Relaxed point defects in BaTiSi3O9 (P-6c2)

Each is one defect in a periodic cell, named by the atoms that it adds and removes. Nearby atoms may have rearranged, and its site needn't be the most stable one. Unless it was free, the lattice is the bulk crystal's, which may come from another functional.

One interstitial H atom (Ba6HO54Si18Ti6, charge +1), loosely relaxed in r2SCAN:
85
Lattice="0 0 9.7968 9.9786 5.7612 0 0 11.5224 0" pbc="T T T"
Ba 3.349 5.793 0.028
Ti 3.347 9.631 0.023
Ba 9.964 17.225 0.034
O 9.154 8.164 1.002
O 9.106 10.959 1.043
O 5.857 13.868 1.038
O 1.567 3.89 1.131
O 5.767 5.135 1.141
O 5.018 9.667 1.062
O 2.502 11.012 1.139
O 8.212 15.36 1.127
O 2.643 8.232 1.166
Si 8.3 8.031 2.336
O 3.791 3.409 2.399
Si 6.138 5.986 2.447
O 7.686 6.527 2.393
O 1.062 6.56 2.365
O 5.163 7.316 2.407
Si 5.456 8.928 2.421
O 0.436 9.133 2.412
Si 9.501 11.758 2.385
Si 5.019 13.841 2.409
O 1.79 1.617 2.534
Si 2.174 3.234 2.456
Si 1.692 8.084 2.456
Si 2.796 11.79 2.512
O 4.327 12.357 2.549
O 8.502 13.062 2.501
Si 8.782 14.681 2.469
O 7.107 9.101 2.559
H 0.312 1.982 3.222
O 9.401 8.052 3.602
O 4.872 9.65 3.729
O 9.188 10.887 3.713
O 5.941 13.985 3.717
O 1.651 3.912 3.821
O 5.823 5.231 3.827
O 2.514 8.168 3.839
O 2.403 10.962 3.829
O 8.289 15.426 3.81
Ba 6.64 11.523 4.759
Ti 3.333 9.596 4.895
Ti 6.658 15.339 4.892
Ti 0.071 3.951 4.953
Ba 3.405 5.788 4.959
Ba 9.969 17.126 5.144
O 8.356 9.58 5.868
O 7.448 13.887 5.949
O 0.732 2.455 5.991
O 5.063 3.839 5.987
O 0.829 5.247 6.033
O 4.128 8.208 5.996
O 4.216 10.983 5.956
O 7.473 5.125 6.076
O 1.804 9.652 6.093
Si 1.646 2.318 7.316
Si 4.521 3.168 7.344
O 2.887 3.383 7.299
O 8.145 7.298 7.28
Si 7.873 8.912 7.264
Si 3.815 11.772 7.299
O 2.268 12.317 7.251
Si 8.302 13.859 7.308
O 9.567 14.914 7.293
Si 0.507 6.043 7.41
Si 7.124 6.002 7.378
O 5.59 6.575 7.357
O 1.523 7.326 7.396
Si 4.977 8.107 7.359
Si 1.228 8.933 7.405
O 6.246 9.148 7.362
O 8.949 12.342 7.411
O 4.812 13.08 7.38
O 8.473 9.661 8.553
O 4.126 10.947 8.644
O 7.403 14.004 8.629
O 0.8 2.398 8.683
O 5.036 3.913 8.672
O 0.906 5.19 8.7
O 4.078 8.213 8.687
O 7.481 5.248 8.751
O 1.687 9.632 8.772
Ba 6.663 11.524 9.614
Ti 0.019 3.825 9.744
Ti 6.631 15.343 9.794

One interstitial H atom (Ba6HO54Si18Ti6, charge -1), loosely relaxed in r2SCAN:
85
Lattice="0 0 9.7968 9.9786 5.7612 0 0 11.5224 0" pbc="T T T"
Ba 0.012 0.026 0.047
Ti 3.328 9.625 0.007
Ti 6.661 15.313 0.009
Ba 6.652 11.488 0.072
H 2.86 2.221 0.991
O 5.775 5.204 1.031
O 1.584 4.062 1.08
O 2.569 8.155 1.064
O 2.498 10.981 1.126
O 9.127 11.036 1.052
O 5.828 13.969 1.139
O 9.351 8.227 1.168
O 4.891 9.658 1.158
O 8.227 15.414 1.167
Si 2.212 2.99 2.194
O 7.737 6.56 2.279
O 7.112 9.132 2.335
Si 6.201 6 2.362
O 5.198 7.305 2.426
Si 1.713 8.065 2.424
Si 8.368 8.081 2.427
O 0.474 9.139 2.411
Si 9.487 11.771 2.434
O 1.051 6.559 2.477
Si 5.485 8.918 2.457
Si 2.828 11.753 2.508
O 8.508 13.097 2.473
Si 5.006 13.863 2.531
Si 8.816 14.7 2.481
O 4.363 12.341 2.578
O 3.782 3.424 2.731
O 1.726 1.433 2.754
O 1.466 3.769 3.576
O 5.923 5.178 3.713
O 2.627 8.128 3.746
O 9.085 10.932 3.743
O 5.032 9.582 3.845
O 2.555 10.806 3.786
O 6.006 13.934 3.798
O 8.363 15.411 3.85
O 9.087 8.129 3.858
Ba 3.315 5.601 4.613
Ti 0.073 3.809 4.781
Ti 3.376 9.502 4.906
Ba 0.119 11.554 4.9
Ti 6.711 15.375 4.895
Ba 6.701 11.495 4.977
O 5.044 3.904 5.942
O 0.917 5.251 5.871
O 0.82 2.452 5.992
O 7.502 5.232 6.012
O 4.128 8.056 5.984
O 1.762 9.586 6.01
O 8.454 9.666 6.044
O 4.187 10.873 6.042
O 7.394 13.987 6.069
Si 0.52 5.997 7.238
O 8.957 12.319 7.246
O 4.836 13.066 7.249
Si 4.556 3.159 7.282
Si 5.001 8.058 7.333
O 6.245 9.121 7.286
Si 3.835 11.756 7.338
O 2.297 12.322 7.314
Si 1.663 2.327 7.351
O 2.926 3.376 7.361
Si 7.192 6.003 7.389
O 1.507 7.312 7.394
O 8.183 7.318 7.395
Si 1.217 8.922 7.365
Si 7.894 8.94 7.352
Si 8.318 13.831 7.373
O 9.562 14.892 7.37
O 5.649 6.55 7.476
O 5.137 3.84 8.617
O 0.845 5.144 8.56
O 0.78 2.415 8.691
O 7.567 5.14 8.695
O 4.102 8.247 8.658
O 8.342 9.633 8.734
O 1.733 9.675 8.692
O 4.19 11.003 8.713
O 7.478 13.871 8.748
Ba 3.336 5.756 9.615
Ti 0.047 3.883 9.791

One interstitial H atom (Ba6HO54Si18Ti6, atomic moments summing to 0.9 μB), loosely relaxed in r2SCAN:
85
Lattice="0 0 9.7968 9.9786 5.7612 0 0 11.5224 0" pbc="T T T"
Ba 3.323 5.802 0.027
Ti 3.343 9.635 0.026
Ba 9.973 17.242 0.015
O 9.155 8.144 0.997
O 9.105 10.975 1.032
O 5.882 13.854 1.038
O 1.598 3.896 1.116
O 5.76 5.129 1.141
O 5.034 9.67 1.067
O 2.491 11.026 1.145
O 8.213 15.379 1.125
O 2.641 8.238 1.176
Si 8.303 8.016 2.325
Si 2.201 3.252 2.447
O 3.823 3.395 2.369
Si 6.125 5.98 2.449
O 7.675 6.516 2.391
O 1.052 6.576 2.357
O 5.16 7.315 2.407
Si 5.46 8.927 2.424
O 0.435 9.15 2.412
Si 9.493 11.765 2.378
Si 5.041 13.826 2.407
O 1.808 1.631 2.532
Si 1.687 8.094 2.459
Si 2.8 11.799 2.515
O 4.339 12.348 2.548
O 8.502 13.081 2.482
Si 8.782 14.696 2.465
O 7.113 9.086 2.561
H 0.315 1.985 3.197
O 9.411 8.021 3.581
O 4.881 9.645 3.734
O 9.163 10.901 3.69
O 5.955 13.977 3.719
O 1.723 3.952 3.797
O 5.812 5.223 3.828
O 2.502 8.174 3.844
O 2.402 10.974 3.833
O 8.288 15.435 3.81
Ba 6.682 11.488 4.781
Ti 0.061 3.917 4.918
Ti 3.331 9.595 4.902
Ti 6.656 15.339 4.894
Ba 3.344 5.773 4.978
Ba 0 11.384 5.159
O 8.294 9.594 5.89
O 0.735 2.408 5.988
O 5.063 3.835 5.99
O 0.868 5.269 6.031
O 4.118 8.2 6.002
O 4.224 10.978 5.962
O 7.446 13.892 5.955
O 7.47 5.133 6.073
O 1.796 9.664 6.098
Si 1.642 2.307 7.309
Si 4.521 3.164 7.346
O 2.89 3.368 7.301
O 8.126 7.302 7.295
Si 7.85 8.922 7.273
Si 3.828 11.767 7.305
O 2.283 12.31 7.262
Si 8.302 13.858 7.313
O 9.557 14.923 7.298
Si 0.515 6.041 7.387
Si 7.117 6.002 7.379
O 5.58 6.561 7.364
O 1.514 7.345 7.415
Si 4.958 8.092 7.368
Si 1.219 8.947 7.411
O 6.216 9.137 7.392
O 8.952 12.349 7.418
O 4.821 13.079 7.38
O 8.443 9.652 8.572
O 7.4 14.003 8.632
O 0.803 2.383 8.677
O 5.032 3.907 8.677
O 0.916 5.202 8.69
O 7.477 5.242 8.749
O 4.06 8.196 8.692
O 4.139 10.949 8.651
O 1.674 9.654 8.773
Ba 6.685 11.5 9.615
Ti 0.027 3.837 9.731
Ti 6.631 15.342 9.794
